Relaxed structures from a DFT study of gaseous Co(CO)2; name: dicarbonylcobalt

They can include metastable forms and fragments. An ion may have rearranged or come apart. Learned potentials proposed many of the starting structures.

The neutral form of Co(CO)2 (2 C, 1 Co and 2 O atoms, doublet), relaxed in ωB97X-D3(BJ):
5
pbc="F F F"
Co 0 0 -0.001
C -1.008 -1.444 -0.386
O -1.644 -2.354 -0.629
C 1.009 1.444 0.386
O 1.643 2.354 0.63

The cation of Co(CO)2 (2 C, 1 Co and 2 O atoms, charge +1, triplet), relaxed in ωB97X-D3(BJ):
5
pbc="F F F"
Co 0 0.001 -0.001
C -1.089 -1.569 -0.403
O -1.712 -2.466 -0.634
C 1.089 1.569 0.403
O 1.712 2.466 0.634

The anion of Co(CO)2 (2 C, 1 Co and 2 O atoms, charge -1, singlet), relaxed in ωB97X-D3(BJ):
5
pbc="F F F"
Co 0 0 -0.001
C -0.989 -1.434 -0.363
O -1.641 -2.381 -0.602
C 0.989 1.435 0.363
O 1.641 2.38 0.603
